Relaxed structures: amorphous Si56Al23B21 oxynitride with 36% N

A learned potential made each cell by melting and quenching, and DFT then relaxed it at 0 K.

A cell of the glass, with its volume free (Al9B8N21O38Si22), relaxed in r2SCAN+rVV10:
98
Lattice="10.3863 0 0 0 10.3863 0 0 0 10.3863" pbc="T T T"
O 9.678 9.13 0.097
O 1.186 0.911 0.189
N 1.978 3.259 0.284
N 2.759 5.908 0.322
Al 0.982 9.436 0.317
Si 4.328 6.617 0.364
N 4.984 4.909 0.54
O 0.121 6.569 0.623
O 7.976 5.577 0.7
N 5.293 9.632 0.705
Si 3.181 4.381 0.906
Si 6.02 0.74 1.132
O 7.541 0.4 1.582
Al 1.173 2.059 1.642
Al 9.118 6.744 1.634
O 4.234 7.622 1.612
Al 6.618 4.861 1.733
B 4.558 8.939 1.715
N 1.427 9.279 2.048
O 5.209 1.773 2.088
O 8.137 8.105 2.102
O 10.151 2.853 2.189
O 3.517 3.868 2.409
O 7.604 3.662 2.55
N 2.539 1.437 2.701
Si 8.049 9.621 2.666
O 5.972 6.069 2.774
O 4.099 9.607 2.824
Si 3.931 2.343 2.936
O 9.455 5.492 2.929
Si 9.154 3.831 2.958
Si 2.565 10.136 2.981
O 9.509 10.036 3.261
Si 0.445 9.086 3.458
O 0.046 7.594 3.845
O 6.928 9.861 3.836
Si 5.228 6.181 4.178
O 4.477 2.547 4.433
O 9.68 3.796 4.526
N 1.714 9.74 4.453
Al 10.094 6.068 4.583
N 3.519 6.407 4.566
O 5.713 4.849 4.951
O 5.6 7.545 5.045
B 7.066 9.755 5.2
Si 4.03 7.777 5.547
O 8.256 2.009 5.598
Si 4.832 3.659 5.558
O 1.04 5.608 5.743
O 7.993 8.965 5.742
N 3.802 9.44 5.687
B 2.34 9.681 5.704
Si 9.699 2.763 5.792
O 0.449 1.641 5.904
Si 2.67 5.689 5.925
O 9.038 6.261 5.991
N 6.241 0.305 6.069
N 3.384 4.174 6.342
Si 6.948 1.767 6.487
O 5.894 2.98 6.594
Si 4.715 0.004 6.772
Al 8.124 7.581 6.757
N 3.049 7.147 6.92
O 3.834 1.333 7.034
N 1.724 9.679 7.041
O 9.815 3.681 7.096
Al 9.978 5.417 7.336
Al 0.79 0.838 7.406
Al 3.104 2.814 7.511
O 6.558 7.341 7.48
Si 2.202 8.306 7.856
O 9.298 8.033 8
N 7.573 1.801 8.141
O 5.43 5.379 8.18
B 8.679 1.102 8.293
B 5.788 6.716 8.344
O 4.881 9.667 8.259
N 9.67 0.269 8.362
N 1.572 2.298 8.482
O 8.621 5.607 8.495
N 1.018 5.327 8.678
O 4.38 3.135 8.941
Si 8.963 9.166 9.065
B 6.898 2.317 9.306
Si 0.844 3.739 9.294
O 7.34 9.344 9.279
Si 5.48 4.335 9.373
N 1.737 8.127 9.441
N 5.274 7.376 9.542
Si 5.745 9.048 9.511
B 4.558 1.853 9.616
N 7.021 3.68 9.666
Si 8.441 4.668 9.736
O 3.427 1.219 9.927
B 2.115 1.798 9.863
O 9.697 3.611 9.916
Si 1.317 6.494 9.942
N 5.886 1.525 9.962

A cell of the glass, with its volume free (Al9B9N22O38Si22), relaxed in r2SCAN+rVV10:
100
Lattice="10.5408 0 0 0 10.5408 0 0 0 10.5408" pbc="T T T"
Si 5.818 3.72 0.122
N 3.066 6.453 0.129
N 0.404 8.129 0.091
O 6.953 8.924 0.092
B 3.747 5.234 0.247
Si 0.139 6.39 0.227
O 2.596 2.533 0.37
B 9.441 2.958 0.712
O 6.836 4.687 0.934
Al 3.104 10.001 0.95
O 1.236 10.334 0.871
Si 7.12 10.304 0.898
N 10.415 1.991 1.05
O 5.338 2.592 1.14
B 0.871 8.927 1.331
Si 8.306 5.218 1.406
O 3.68 4.558 1.481
Al 3.677 2.604 1.705
N 0.702 6.128 1.828
Al 2.431 6.86 1.804
O 5.778 10.391 1.785
N 9.136 3.727 1.905
N 2.268 8.683 2.049
O 8.316 10.234 1.951
O 3.67 0.75 2.168
Si 10.276 2.583 2.649
O 8.369 6.321 2.57
B 4.915 0.405 2.678
N 10.511 8.828 2.712
O 3.817 6.683 2.922
Al 9.982 6.83 3.033
Si 9.362 10.041 3.136
Al 4.052 4.957 3.165
O 3.614 3.224 3.443
O 9.899 1.051 3.472
Si 1.548 8.934 3.648
N 0.925 2.871 3.789
O 5.183 0.518 3.996
O 1.614 10.392 4.316
O 7.372 1.305 4.528
Si 2.314 3.53 4.466
O 8.827 9.497 4.542
O 5.07 5.386 4.564
B 6.364 0.376 4.679
Al 0.782 1.282 4.739
N 2.4 5.196 4.702
Al 3.615 6.843 4.686
N 1.958 7.721 4.748
N 10.059 6.456 4.879
B 7.651 2.535 5.008
O 8.924 2.933 5.329
O 6.588 3.348 5.338
Si 1.158 6.31 5.322
O 7.513 5.785 5.352
B 7.84 9.112 5.404
O 6.631 9.773 5.378
Si 6.202 4.946 5.626
O 2.562 2.438 5.679
O 4.593 7.797 5.819
Si 8.773 6.571 6.01
O 8.064 8.06 6.219
O 0.03 1.241 6.405
O 5.092 1.703 6.687
Si 9.49 2.497 6.827
Si 3.495 1.718 6.855
O 1.158 5.933 6.919
O 2.733 0.289 6.982
N 5.708 4.705 7.222
Al 6.214 2.88 7.349
Si 4.569 8.179 7.327
O 10.437 3.65 7.465
Al 1.088 0.256 7.606
N 8.036 2.072 7.638
N 9.062 5.955 7.632
Si 0.08 5.233 7.914
O 0.469 9.24 8.005
O 3.298 2.591 8.236
N 5.273 9.384 8.264
N 4.015 6.94 8.36
Si 5.248 5.669 8.525
N 6.551 6.777 9.03
O 8.795 8.179 8.961
N 1.114 1.312 9.097
Si 8.31 6.63 9.068
Si 7.814 2.059 9.312
O 6.403 2.961 9.273
Si 10.148 8.953 9.344
B 4.27 9.793 9.343
O 0.646 5.521 9.417
Si 2.695 1.771 9.51
Si 5.923 8.294 9.59
N 3.584 0.324 9.849
B 3.639 7.348 9.767
N 4.712 4.735 9.861
O 8.882 3.037 10.013
O 9.653 10.409 9.96
O 7.323 0.921 10.345
N 4.248 8.599 10.3
Si 0.331 0.825 10.482
N 8.962 5.989 10.539

A cell of the glass, with its volume free (Al9B8N21O38Si22), relaxed in r2SCAN+rVV10:
98
Lattice="10.5708 0 0 0 10.5708 0 0 0 10.5708" pbc="T T T"
Al 5.84 8.368 0.056
O 7.795 1.792 0.37
N 5.571 6.299 0.413
N 0.573 6.709 0.536
Si 0.059 5.083 0.739
Si 5.144 2.054 0.768
O 3.498 2.174 0.98
Al 1.798 2.479 0.995
O 1.299 4.097 0.963
Si 6.551 4.934 1.012
Si 1.906 7.638 0.996
O 9.353 8.996 1.288
N 5.503 3.638 1.461
B 8.283 1.73 1.683
O 1.622 9.106 1.665
N 5.288 0.795 1.919
O 9.606 4.525 1.864
N 5.517 8.544 1.863
O 9.388 0.96 1.956
N 2.949 6.821 2.035
Al 4.759 6.935 2.035
O 1.647 1.125 2.201
O 7.366 5.556 2.279
Si 9.16 10.009 2.539
Al 3.554 1.236 2.568
Si 5.988 9.954 2.621
O 7.637 2.355 2.686
Si 1.432 10.184 2.8
Si 4.843 3.793 3.004
O 7.614 9.98 3.034
Si 8.786 5.224 3.074
B 2.879 5.942 3.15
N 4.367 5.505 3.497
N 3.585 2.78 3.576
N 10.539 9.831 3.641
O 2.988 10.303 3.598
O 9.619 6.449 3.667
O 1.837 5.509 3.854
O 5.298 9.97 4.147
Si 7.489 2.902 4.234
N 5.988 3.737 4.268
O 8.562 4.147 4.26
B 4.042 10.025 4.55
Al 0.448 6.168 4.683
B 3.155 3.012 4.908
Si 5.04 4.887 5.052
Si 0.127 9.243 5.271
N 7.555 1.84 5.514
O 2.213 2.23 5.466
N 0.983 7.784 5.486
O 10.188 1.582 5.712
O 3.731 4.037 5.779
O 1.464 10.306 5.804
O 3.781 9.914 5.878
O 0.164 5.095 6.041
O 5.921 5.743 6.057
Si 1.091 1.382 6.218
Al 8.773 0.688 6.267
N 9.402 9.512 6.304
B 2.59 9.666 6.461
O 8.321 6.847 6.642
O 2.845 6.17 6.922
Si 1.768 7.357 6.997
Al 7.091 2.556 7.088
Si 7.152 5.914 7.097
B 0.539 5.245 7.311
Al 9.385 8.007 7.379
O 5.474 2.699 7.547
O 7.806 4.367 7.574
Al 3.049 4.528 7.638
N 2.441 8.826 7.583
N 1.168 1.378 7.86
N 0.428 6.677 7.903
O 7.895 1.214 8.024
N 1.237 4.212 8.075
O 3.368 2.32 8.43
O 6.415 6.5 8.413
B 4.738 2.289 8.6
Si 0.569 2.78 8.68
O 4.334 4.838 8.816
B 2.321 1.325 8.873
Si 3.202 9.138 9.126
N 9.474 2.837 9.168
Si 8.503 4.277 9.219
N 9.404 8.125 9.214
O 4.748 8.807 9.347
O 2.878 0.137 9.375
Si 5.635 5.504 9.441
Si 8.607 1.407 9.524
Si 10.387 6.822 9.544
O 9.465 0.103 9.823
O 5.379 1.88 9.756
N 9.661 5.304 9.842
O 1.434 2.063 9.941
N 7.011 4.456 10.006
O 2.447 8.088 10.106
Si 8.836 9.233 10.315
O 7.245 9.308 10.296

A cell of the glass, with its volume free (Al9B8N21O38Si22), relaxed in r2SCAN+rVV10:
98
Lattice="10.5252 0 0 0 10.5252 0 0 0 10.5252" pbc="T T T"
N 7.891 8.273 0.058
Al 4.534 10.038 0.125
O 6.348 0.056 0.169
Al 2.105 0.795 0.164
N 3.871 1.597 0.171
Si 7.91 9.96 0.24
O 6.175 6.263 0.418
Si 10.043 1.084 0.588
O 2.426 7.321 0.615
O 8.087 4.866 0.918
O 9.679 2.76 1.083
Al 6.818 1.508 1.191
O 3.979 4.151 1.271
B 7.102 5.809 1.292
O 9.779 6.547 1.383
N 0.854 0.584 1.531
N 8.412 0.493 1.566
Si 4.144 1.507 1.934
N 3.99 10.291 1.907
B 8.913 5.585 2.021
Al 2.871 6.711 2.148
B 3.004 3.899 2.252
B 9.994 3.32 2.42
N 5.679 1.907 2.512
N 2.804 2.463 2.535
O 7.607 6.216 2.491
O 9.576 4.546 2.756
B 8.286 0.048 2.941
Si 1.417 1.471 2.855
N 2.389 5.076 2.852
O 8.258 9.218 3.163
Si 4.276 9.378 3.24
O 0.22 2.54 3.253
N 3.689 7.809 3.453
O 2.084 0.328 3.852
O 7.98 0.926 3.912
Al 6.256 1.154 4.066
N 5.338 10.026 4.348
O 9.414 7.303 4.441
Si 2 5.079 4.534
Si 8.588 8.684 4.656
B 3.773 7.28 4.855
O 2.534 3.668 5.075
O 0.47 5.315 5.077
O 2.914 6.27 5.198
O 9.666 9.706 5.299
Si 2.133 0.311 5.477
O 0.722 1.123 5.739
O 6.341 1.927 5.658
Si 10.022 6.459 5.67
N 7.311 8.511 5.789
Si 5.702 9.187 5.814
N 4.705 7.748 5.885
O 2.183 9.254 5.903
N 3.309 1.237 6.199
Si 10.05 0.283 6.407
Si 2.722 2.816 6.421
B 7.5 5.018 6.443
N 8.276 3.839 6.521
O 0.421 7.375 6.631
Si 7.622 2.314 6.705
N 6.089 5.216 6.714
N 8.549 6.189 6.684
O 8.771 1.17 6.843
Al 5.054 1.403 6.876
O 4.225 3.223 7.046
O 5.5 10.224 7.044
Si 5.238 6.71 7.147
Si 1.344 8.601 7.142
Si 7.804 7.736 7.267
O 1.506 3.133 7.374
N 0.399 9.964 7.668
Si 4.941 4.463 7.829
O 4.074 5.854 7.938
O 6.547 2.18 8.011
Al 8.957 4.929 8.145
O 8.729 8.764 8.058
N 6.411 7.423 8.224
O 2.213 7.996 8.379
Si 9.899 9.505 8.917
Al 1.062 3.153 9.014
O 7.557 4.227 8.995
O 9.995 3.841 9.148
B 6.591 3.174 9.219
O 9.186 6.285 9.288
N 5.22 3.756 9.353
N 9.167 0.2 9.847
O 0.781 1.608 9.836
O 2.472 3.794 9.771
Si 6.36 7.594 9.974
Si 1.893 8.292 9.967
N 0.16 8.427 10.034
O 2.695 9.767 10.094
Si 3.9 3.351 10.335
Al 8.651 3.658 10.336
O 5.032 8.439 10.255
O 7.226 2.532 10.397
Si 9.433 7.299 10.502

A cell of the glass, with its volume free (Al9B9N22O38Si22), relaxed in r2SCAN+rVV10:
100
Lattice="10.5384 0 0 0 10.5384 0 0 0 10.5384" pbc="T T T"
N 1.145 1.352 0.012
Si 10.067 0.793 0.21
Si 9.92 8.026 0.157
N 2.759 3.513 0.252
Si 10.041 5.01 0.362
N 9.008 6.355 0.354
N 2.759 9.516 0.48
O 9.256 3.645 1.044
B 7.82 6.458 1.081
Si 2.063 2.214 1.198
N 4.1 6.127 1.186
O 7.127 7.606 1.259
Si 6.544 9.099 1.323
Al 7.153 3.444 1.431
Al 3.919 4.361 1.425
O 9.652 0.756 1.749
O 0.453 5.141 1.708
O 10.099 8.385 1.721
O 5.353 3.255 1.819
O 7.196 5.333 1.795
N 3.4 1.343 1.895
Al 3.576 10.036 1.99
O 5.158 8.922 2.244
O 7.424 10.135 2.162
Si 10.301 3.804 2.399
B 3.512 6.859 2.397
O 2.28 7.352 2.391
N 1.016 2.691 2.574
Si 8.357 0.783 2.71
N 7.639 2.29 2.835
Si 4.374 2.352 2.831
Al 0.721 7.913 2.96
O 3.419 3.755 3.078
B 7.15 5.593 3.216
B 5.278 8.132 3.554
O 3.247 9.671 3.604
N 9.278 4.264 3.679
N 4.353 7.046 3.695
N 7.968 6.646 3.754
O 6.672 4.549 3.953
O 0.213 6.62 3.993
Al 1.927 3.336 4.055
Si 7.851 3.383 4.127
O 8.904 0.417 4.226
O 4.819 1.614 4.197
Si 9.433 5.848 4.323
B 7.673 7.929 4.342
N 0.754 9.292 4.317
N 6.361 8.517 4.445
Si 2.348 9.492 4.89
Si 9.852 9.725 5.028
O 8.742 8.509 5.065
O 0.896 4.142 5.241
O 2.855 2.744 5.392
Si 3.888 6.833 5.456
Si 3.852 1.533 5.579
N 7.89 2.831 5.704
O 3.055 5.465 5.754
N 2.918 0.176 5.999
Al 8.499 1.108 5.975
O 9.208 5.763 5.958
N 2.992 8.243 5.976
Al 6.178 8.435 6.322
O 7.142 0.106 6.449
O 9.873 0.076 6.386
Si 1.845 4.641 6.433
N 5.262 6.796 6.436
O 4.937 1.739 6.77
B 7.661 3.556 6.931
B 9.979 6.2 6.93
O 0.834 5.956 7.089
O 6.949 4.708 7.21
Si 3.352 9.507 7.156
Si 5.9 0.595 7.363
N 5.107 9.599 7.475
Si 6.103 6.028 7.672
O 2.18 3.805 7.813
O 8.265 2.865 7.98
O 9.548 6.924 8.023
N 7.061 7.564 8.025
B 8.422 7.65 8.543
N 2.544 9.66 8.669
O 6.446 1.156 8.761
Al 0.94 6.359 8.873
Al 5.796 8.691 9.022
O 5.329 5.658 9.117
Si 7.616 2.148 9.28
O 2.698 5.777 9.286
Si 2.015 4.182 9.432
N 0.389 4.712 9.525
N 4.226 7.969 9.537
O 8.713 8.458 9.586
B 3.252 8.957 9.8
O 8.837 1.265 9.861
Si 4.116 6.396 10.015
O 0.772 7.55 10.032
Si 1.652 10.307 10.009
O 0.027 9.843 10.176
O 6.998 3.181 10.297
O 6.223 9.635 10.409

A cell of the glass, with its volume free (Al9B8N21O38Si22), relaxed in r2SCAN+rVV10:
98
Lattice="10.6224 0 0 0 10.6224 0 0 0 10.6224" pbc="T T T"
Si 5.239 3.804 0.092
N 2.919 6.377 0.135
Si 1.329 7.272 0.139
O 6.703 6.167 0.318
N 6.811 3.173 0.593
O 8.097 9.755 0.677
Si 0.574 4.358 0.815
N 9.818 3.392 0.98
Si 6.527 9.511 0.978
N 0.548 5.977 1.191
O 10.527 0.633 1.286
O 0.135 8.289 1.275
Al 9.691 9.739 1.328
N 5.837 0.417 1.445
O 4.481 4.459 1.485
Si 3.08 5.4 1.52
Si 6.73 1.874 1.791
O 1.919 3.92 1.821
Si 7.043 6.705 1.807
O 3.031 1.463 1.866
Si 9.95 1.975 1.936
O 6.427 8.228 2.013
O 8.646 6.889 2.1
Si 10.237 6.949 2.211
N 8.329 1.607 2.388
Si 4.506 0.949 2.469
Si 2.102 2.47 2.754
O 6.582 5.579 2.845
O 2.953 6.277 2.792
N 5.627 2.365 3.048
N 0.473 2.156 3.25
Al 5.484 4.313 3.197
O 9.348 9.757 3.202
Si 8.528 0.507 3.656
N 4.288 0.064 3.822
N 10.553 7.178 3.841
O 2.95 2.836 3.999
O 7.078 0.001 4.139
Al 3.596 6.411 4.399
B 0.19 1.503 4.537
O 4.404 7.919 4.474
Al 9.457 8.509 4.546
N 4.542 4.853 4.637
Al 5.569 1.113 4.824
N 9.381 1.271 4.892
B 0.836 7.32 4.937
Si 4.295 9.432 4.951
Si 3.821 3.469 5.222
B 6.923 9.582 5.172
O 1.129 0.996 5.362
N 1.914 6.472 5.388
N 7.901 8.649 5.495
N 0.36 8.641 5.68
O 4.721 2.286 5.795
N 5.691 9.964 5.825
O 3.143 9.623 6.043
Al 1.547 10.076 5.995
O 2.604 3.895 6.204
Si 8.673 1.681 6.383
O 7.09 1.383 6.451
Si 2.038 5.331 6.583
O 9.17 3.254 6.689
B 0.084 8.644 7.122
Al 7.791 7.958 7.238
Al 6.124 0.099 7.408
O 9.21 0.642 7.538
B 10.21 3.554 7.508
N 0.636 4.717 7.597
O 1.157 9.48 7.73
N 9.617 8.1 7.781
O 7.223 6.485 7.885
N 2.614 5.837 8.157
O 6.569 9.092 8.166
O 5.045 0.917 8.426
N 0.155 2.52 8.362
O 2.932 2.728 8.374
B 1.186 5.911 8.504
Si 1.535 3.441 8.621
O 4.754 7.489 8.781
Si 9.841 1.204 8.917
B 9.819 7.414 9.025
Si 3.817 1.594 9.146
B 5.658 8.486 9.1
Si 3.872 6.21 9.298
N 0.527 6.83 9.279
Si 1.52 9.974 9.31
O 2.68 0.448 9.408
O 8.486 4.486 9.459
O 4.862 4.885 9.545
Al 7.675 6.06 9.481
O 0.052 0.001 9.596
O 8.646 1.803 9.834
O 8.865 7.264 9.938
O 1.421 4.071 10.093
O 1.923 8.771 10.27
O 5.634 9.028 10.328
O 4.378 2.457 10.413
Si 8.402 3.298 10.496
